Relaxed structures: I4/mmm Nd2O2Te(101) on P63/mmc MoTe2(0001)

4 cells of Nd2O2Te(101) on 10 of MoTe2(0001), with [11-1] along [11-20]; the film is strained by +2.1% and −2.3% in the plane and −0.5% along its normal. The learned potential PET-MAD placed the film on the substrate, for up to three pairs of terminations. DFT then relaxed up to 6 Å on each side of the interface, with the rest of the substrate held and the rest of the film rigid, and the same atoms of each slab alone.

The interface (40 Mo, 40 Nd, 40 O and 100 Te atoms), relaxed in r2SCAN+rVV10:
220
Lattice="-7.0916 0 0 -1.7729 -15.3538 0 0 0 60.48" pbc="T T F"
Te -7.097 -14.33 7.312
Te -3.551 -14.33 7.312
Te -5.324 -11.259 7.312
Te -1.778 -11.259 7.312
Te -7.097 -8.189 7.312
Te -3.551 -8.189 7.312
Te -5.324 -5.118 7.312
Te -1.778 -5.118 7.312
Te -7.097 -2.047 7.312
Te -3.551 -2.047 7.312
Mo -5.326 -13.306 9.102
Mo -1.78 -13.306 9.102
Mo -7.099 -10.235 9.102
Mo -3.553 -10.235 9.102
Mo -5.326 -7.164 9.102
Mo -1.78 -7.164 9.102
Mo -7.099 -4.094 9.102
Mo -3.553 -4.094 9.102
Mo -5.326 -1.023 9.102
Mo -1.78 -1.023 9.102
Te -7.098 -14.33 10.896
Te -3.552 -14.33 10.896
Te -5.325 -11.26 10.896
Te -1.779 -11.26 10.896
Te -7.098 -8.189 10.896
Te -3.552 -8.189 10.896
Te -5.325 -5.118 10.896
Te -1.779 -5.118 10.896
Te -7.097 -2.047 10.896
Te -3.552 -2.047 10.896
Te -5.319 -13.307 14.373
Te -1.773 -13.307 14.373
Te -7.092 -10.236 14.373
Te -3.546 -10.236 14.373
Te -5.319 -7.165 14.373
Te -1.773 -7.165 14.373
Te -7.092 -4.094 14.373
Te -3.546 -4.094 14.373
Te -5.319 -1.024 14.373
Te -1.773 -1.024 14.373
Mo -7.092 -14.33 16.169
Mo -3.546 -14.33 16.169
Mo -5.319 -11.259 16.169
Mo -1.773 -11.259 16.169
Mo -7.092 -8.189 16.169
Mo -3.546 -8.189 16.169
Mo -5.319 -5.118 16.169
Mo -1.773 -5.118 16.169
Mo -7.092 -2.047 16.169
Mo -3.546 -2.047 16.169
Te -5.319 -13.307 17.964
Te -1.773 -13.307 17.964
Te -7.092 -10.236 17.964
Te -3.546 -10.236 17.964
Te -5.319 -7.165 17.964
Te -1.773 -7.165 17.964
Te -7.092 -4.094 17.964
Te -3.546 -4.094 17.964
Te -5.319 -1.024 17.964
Te -1.773 -1.024 17.964
Te -7.092 -14.33 21.493
Te -3.546 -14.33 21.493
Te -5.319 -11.259 21.493
Te -1.773 -11.259 21.493
Te -7.092 -8.189 21.493
Te -3.546 -8.189 21.493
Te -5.319 -5.118 21.493
Te -1.773 -5.118 21.493
Te -7.092 -2.047 21.493
Te -3.546 -2.047 21.493
Mo -5.319 -13.307 23.288
Mo -1.773 -13.307 23.288
Mo -7.092 -10.236 23.288
Mo -3.546 -10.236 23.288
Mo -5.319 -7.165 23.288
Mo -1.773 -7.165 23.288
Mo -7.092 -4.094 23.288
Mo -3.546 -4.094 23.288
Mo -5.319 -1.024 23.288
Mo -1.773 -1.024 23.288
Te -7.092 -14.33 25.084
Te -3.546 -14.33 25.084
Te -5.319 -11.259 25.084
Te -1.773 -11.259 25.084
Te -7.092 -8.189 25.084
Te -3.546 -8.189 25.084
Te -5.319 -5.118 25.084
Te -1.773 -5.118 25.084
Te -7.092 -2.047 25.084
Te -3.546 -2.047 25.084
Te -3.557 -10.235 28.538
Te -5.309 -13.323 28.593
Te -1.776 -13.326 28.573
Te -7.105 -10.24 28.571
Te -5.332 -7.152 28.558
Te -1.796 -7.158 28.577
Te -7.096 -4.093 28.6
Te -3.557 -4.095 28.608
Te -5.324 -1.041 28.613
Te -1.761 -1.04 28.611
Mo -7.091 -8.17 30.349
Mo -7.105 -14.328 30.382
Mo -3.522 -14.34 30.397
Mo -1.817 -11.272 30.351
Mo -5.299 -11.244 30.351
Mo -3.588 -8.209 30.354
Mo -5.341 -5.14 30.395
Mo -1.771 -5.117 30.385
Mo -7.094 -2.073 30.424
Mo -3.538 -2.046 30.401
Te -5.308 -13.28 32.126
Te -7.11 -10.241 32.089
Te -1.809 -7.202 32.129
Te -1.767 -13.286 32.188
Te -3.557 -10.233 32.181
Te -5.332 -7.189 32.189
Te -7.095 -4.125 32.217
Te -3.562 -4.114 32.17
Te -5.315 -1.015 32.186
Te -1.763 -1.019 32.197
Nd -2.061 -5.365 35.23
Nd -3.441 -1.548 35.241
Nd -6.577 -13.053 35.278
Nd -7.863 -9.194 35.274
O -4.955 -14.65 35.389
O -6.253 -10.808 35.411
O -7.53 -6.95 35.399
O -1.801 -3.114 35.379
Te -3.723 -7.956 36.342
Te -2.423 -11.788 36.366
Te -5.064 -4.13 36.36
Te -6.422 -0.284 36.382
O -5.879 -12.828 37.377
O -7.19 -8.979 37.381
O -1.438 -5.146 37.359
O -2.785 -1.317 37.359
Nd -4.165 -14.394 37.562
Nd -5.477 -10.551 37.579
Nd -6.8 -6.7 37.587
Nd -1.055 -2.866 37.57
Nd -7.473 -13.37 38.994
Nd -1.702 -9.527 38.989
Nd -3.03 -5.688 38.982
Nd -4.369 -1.854 38.988
O -5.719 -14.92 39.278
O -7.048 -11.078 39.28
O -1.284 -7.236 39.279
O -2.615 -3.401 39.277
Te -3.459 -12.175 40.251
Te -4.789 -8.337 40.251
Te -6.119 -4.498 40.251
Te -0.357 -0.66 40.251
O -6.959 -13.212 41.219
O -1.197 -9.374 41.219
O -2.527 -5.535 41.219
O -3.856 -1.697 41.219
Nd -5.215 -14.695 41.545
Nd -6.544 -10.856 41.545
Nd -7.874 -7.018 41.545
Nd -2.112 -3.179 41.545
Nd -8.619 -13.834 42.799
Nd -2.857 -9.995 42.799
Nd -4.186 -6.157 42.799
Nd -5.516 -2.318 42.799
O -6.877 -15.324 43.127
O -8.206 -11.486 43.127
O -2.444 -7.647 43.127
O -3.774 -3.809 43.127
Te -4.616 -12.521 44.09
Te -5.946 -8.682 44.09
Te -7.276 -4.844 44.09
Te -1.514 -1.006 44.09
O -8.116 -13.558 45.057
O -2.354 -9.719 45.057
O -3.684 -5.881 45.057
O -5.013 -2.042 45.057
Nd -6.372 -15.04 45.383
Nd -7.701 -11.202 45.383
Nd -1.939 -7.363 45.383
Nd -3.269 -3.525 45.383
Nd -2.684 -14.179 46.637
Nd -4.014 -10.341 46.637
Nd -5.343 -6.502 46.637
Nd -6.673 -2.664 46.637
O -2.272 -11.831 46.965
O -3.601 -7.993 46.965
O -4.931 -4.154 46.965
O -6.261 -0.316 46.965
Te -5.773 -12.866 47.928
Te -7.103 -9.028 47.928
Te -1.341 -5.189 47.928
Te -2.671 -1.351 47.928
O -2.173 -13.961 48.951
O -3.503 -10.122 48.951
O -4.832 -6.284 48.951
O -6.162 -2.445 48.951
Nd -1.719 -11.662 49.237
Nd -3.049 -7.823 49.237
Nd -4.378 -3.985 49.237
Nd -5.708 -0.146 49.237
Nd -3.795 -14.5 50.634
Nd -5.125 -10.661 50.634
Nd -6.455 -6.823 50.634
Nd -0.693 -2.984 50.634
O -3.344 -12.209 50.903
O -4.674 -8.37 50.903
O -6.003 -4.532 50.903
O -0.241 -0.694 50.903
Te -6.797 -13.228 51.944
Te -8.127 -9.39 51.944
Te -2.365 -5.551 51.944
Te -3.694 -1.713 51.944
O -2.983 -14.24 52.885
O -4.313 -10.401 52.885
O -5.642 -6.563 52.885
O -6.972 -2.724 52.885
Nd -2.694 -11.994 53.027
Nd -4.023 -8.156 53.027
Nd -5.353 -4.317 53.027
Nd -6.683 -0.479 53.027

The strained slab of I4/mmm Nd2O2Te(101) alone (40 Nd, 40 O and 20 Te atoms), relaxed in r2SCAN+rVV10:
100
Lattice="-7.0916 0 0 -1.7729 -15.3538 0 0 0 32" pbc="T T F"
Nd -6.626 -13.058 7.215
Nd -7.956 -9.219 7.215
Nd -2.194 -5.381 7.215
Nd -3.524 -1.542 7.215
O -4.999 -14.643 7.254
O -6.328 -10.805 7.254
O -7.658 -6.966 7.254
O -1.896 -3.127 7.254
Te -2.445 -11.807 8.294
Te -3.775 -7.969 8.294
Te -5.104 -4.13 8.294
Te -6.434 -0.292 8.294
O -5.905 -12.818 9.267
O -7.235 -8.979 9.267
O -1.473 -5.141 9.267
O -2.803 -1.302 9.267
Nd -4.18 -14.376 9.464
Nd -5.51 -10.538 9.464
Nd -6.839 -6.7 9.464
Nd -1.077 -2.861 9.464
Nd -7.503 -13.362 10.906
Nd -1.742 -9.524 10.906
Nd -3.071 -5.685 10.906
Nd -4.401 -1.847 10.906
O -5.739 -14.906 11.175
O -7.068 -11.068 11.175
O -1.306 -7.229 11.175
O -2.636 -3.391 11.175
Te -3.486 -12.169 12.159
Te -4.816 -8.331 12.159
Te -6.145 -4.492 12.159
Te -0.383 -0.654 12.159
O -6.985 -13.206 13.126
O -1.224 -9.368 13.126
O -2.553 -5.529 13.126
O -3.883 -1.691 13.126
Nd -5.241 -14.689 13.452
Nd -6.571 -10.85 13.452
Nd -0.809 -7.012 13.452
Nd -2.139 -3.173 13.452
Nd -8.645 -13.828 14.706
Nd -2.883 -9.989 14.706
Nd -4.213 -6.151 14.706
Nd -5.543 -2.312 14.706
O -6.903 -15.318 15.034
O -8.233 -11.48 15.034
O -2.471 -7.641 15.034
O -3.801 -3.803 15.034
Te -4.643 -12.515 15.997
Te -5.973 -8.676 15.997
Te -7.302 -4.838 15.997
Te -1.54 -0.999 15.997
O -8.143 -13.552 16.965
O -2.381 -9.713 16.965
O -3.71 -5.875 16.965
O -5.04 -2.036 16.965
Nd -6.398 -15.034 17.291
Nd -7.728 -11.196 17.291
Nd -1.966 -7.357 17.291
Nd -3.296 -3.519 17.291
Nd -2.711 -14.173 18.545
Nd -4.04 -10.335 18.545
Nd -5.37 -6.496 18.545
Nd -6.7 -2.658 18.545
O -2.298 -11.825 18.873
O -3.628 -7.987 18.873
O -4.958 -4.148 18.873
O -6.287 -0.31 18.873
Te -5.8 -12.86 19.836
Te -7.13 -9.022 19.836
Te -1.368 -5.183 19.836
Te -2.697 -1.345 19.836
O -2.2 -13.954 20.858
O -3.529 -10.116 20.858
O -4.859 -6.278 20.858
O -6.189 -2.439 20.858
Nd -1.746 -11.656 21.144
Nd -3.075 -7.817 21.144
Nd -4.405 -3.979 21.144
Nd -5.735 -0.14 21.144
Nd -3.822 -14.494 22.542
Nd -5.152 -10.655 22.542
Nd -6.481 -6.817 22.542
Nd -0.719 -2.978 22.542
O -3.371 -12.203 22.81
O -4.7 -8.364 22.81
O -6.03 -4.526 22.81
O -0.268 -0.687 22.81
Te -6.824 -13.222 23.851
Te -8.153 -9.384 23.851
Te -2.391 -5.545 23.851
Te -3.721 -1.707 23.851
O -3.01 -14.234 24.792
O -4.339 -10.395 24.792
O -5.669 -6.557 24.792
O -6.998 -2.718 24.792
Nd -2.72 -11.988 24.934
Nd -4.05 -8.15 24.934
Nd -5.38 -4.311 24.934
Nd -6.709 -0.473 24.934
